Relaxed structures from a DFT study of gaseous InMe2(OAc); name: (acetato)dimethylindium

They can include metastable forms and fragments. An ion may have rearranged or come apart. Learned potentials proposed many of the starting structures.

The neutral form of InMe2(OAc) (4 C, 9 H, 1 In and 2 O atoms, singlet), relaxed in ωB97X-D3(BJ):
16
pbc="F F F"
In 0.737 -0.818 0.032
C 1.877 -0.851 -1.76
H 2.636 -0.053 -1.725
H 1.212 -0.656 -2.614
H 2.387 -1.812 -1.917
C 0.548 -1.824 1.894
H 1.454 -1.69 2.504
H -0.311 -1.41 2.442
H 0.388 -2.903 1.749
O 0.172 1.319 0.389
C -0.989 1.105 -0.082
C -2.007 2.213 -0.113
O -1.3 -0.054 -0.501
H -1.513 3.192 -0.15
H -2.601 2.158 0.813
H -2.689 2.083 -0.963

The cation of InMe2(OAc) (4 C, 9 H, 1 In and 2 O atoms, charge +1, doublet), relaxed in ωB97X-D3(BJ):
16
pbc="F F F"
In 0.248 -0.684 0.592
C 1.632 -0.736 -1.475
H 2.018 0.283 -1.348
H 0.78 -0.889 -2.148
H 2.311 -1.576 -1.294
C 0.96 -2.274 1.762
H 2.021 -2.098 1.985
H 0.372 -2.3 2.691
H 0.831 -3.209 1.2
O -0.025 1.426 0.548
C -1.123 1.286 -0.098
C -1.971 2.457 -0.459
O -1.473 0.088 -0.392
H -1.353 3.355 -0.582
H -2.668 2.63 0.377
H -2.56 2.241 -1.359

The anion of InMe2(OAc) (4 C, 9 H, 1 In and 2 O atoms, charge -1, doublet), relaxed in ωB97X-D3(BJ):
16
pbc="F F F"
In 1.54 -0.092 -0.05
C 1.742 -1.079 -2.026
H 2.68 -1.658 -2.094
H 1.731 -0.338 -2.842
H 0.891 -1.77 -2.171
C 1.132 -1.499 1.596
H 2.001 -2.146 1.807
H 0.869 -0.941 2.508
H 0.277 -2.142 1.318
O -0.53 1.71 1.586
C -1.027 1.418 0.494
C -2.45 1.874 0.153
O -0.461 0.738 -0.441
H -2.874 2.478 0.967
H -3.084 0.99 -0.023
H -2.437 2.457 -0.781
